Relaxed crystal structures

ThRu3B2 (P6/mmm), relaxed in PBE:
{"group": "P6/mmm", "cell": {"a": 5.543, "c": 3.076}, "sites": [["Th", "1a", 0, 0, 0], ["Ru", "3g", 0.5, 0, 0.5], ["B", "2c", "1/3", "2/3", 0]]}

LaRu2B2 (Fddd), relaxed in PBE:
{"group": "Fddd", "origin": 1, "cell": {"a": 6.526, "b": 9.194, "c": 10.157}, "sites": [["La", "8a", 0, 0, 0], ["Ru", "16g", 0, 0, 0.3633], ["B", "16f", 0, 0.3214, 0]]}

LaRu4B4 (P42/n), relaxed in PBE:
{"group": "P4_2/n", "origin": 2, "cell": {"a": 7.582, "c": 4.007}, "sites": [["La", "2b", 0.25, 0.25, 0.75], ["Ru", "8g", 0.6061, 0.1423, 0.1414], ["B", "8g", 0.5836, 0.038, 0.6408]]}

YRuB2 (Pnma), relaxed in PBE:
{"group": "Pnma", "cell": {"a": 5.917, "b": 5.32, "c": 6.36}, "sites": [["Y", "4c", 0.0116, 0.25, 0.6636], ["Ru", "4c", 0.1817, 0.25, 0.182], ["B", "8d", 0.3701, 0.0847, 0.4616]]}

YRu2B2 (Fddd), relaxed in PBE:
{"group": "Fddd", "origin": 1, "cell": {"a": 6.633, "b": 8.932, "c": 9.719}, "sites": [["Y", "8a", 0, 0, 0], ["Ru", "16g", 0, 0, 0.3616], ["B", "16f", 0, 0.3106, 0]]}

LaRuB2 (Pnma), relaxed in PBE:
{"group": "Pnma", "cell": {"a": 6.044, "b": 5.516, "c": 6.587}, "sites": [["La", "4c", 0.0006, 0.25, 0.6518], ["Ru", "4c", 0.1924, 0.25, 0.1903], ["B", "8d", 0.3872, 0.0902, 0.4559]]}

CeRuB2 (Pnma), relaxed in PBE:
{"group": "Pnma", "cell": {"a": 5.923, "b": 5.384, "c": 6.463}, "sites": [["Ce", "4c", -0.0007, 0.25, 0.6552], ["Ru", "4c", 0.191, 0.25, 0.1838], ["B", "8d", 0.3775, 0.0893, 0.4618]]}

ThRuB2 (Pnma), relaxed in PBE:
{"group": "Pnma", "cell": {"a": 6.026, "b": 5.429, "c": 6.613}, "sites": [["Th", "4c", 0.0001, 0.25, 0.6543], ["Ru", "4c", 0.1883, 0.25, 0.1873], ["B", "8d", 0.379, 0.0909, 0.4626]]}

BaRu4B4 (P42/n), relaxed in PBE:
{"group": "P4_2/n", "origin": 2, "cell": {"a": 7.713, "c": 3.995}, "sites": [["Ba", "2b", 0.25, 0.25, 0.75], ["Ru", "8g", 0.606, 0.1435, 0.1413], ["B", "8g", 0.5824, 0.0395, 0.6415]]}

AcRu2B2 (Fddd), relaxed in PBE:
{"group": "Fddd", "origin": 1, "cell": {"a": 6.472, "b": 9.417, "c": 10.388}, "sites": [["Ac", "8a", 0, 0, 0], ["Ru", "16g", 0, 0, 0.3647], ["B", "16f", 0, 0.3266, 0]]}
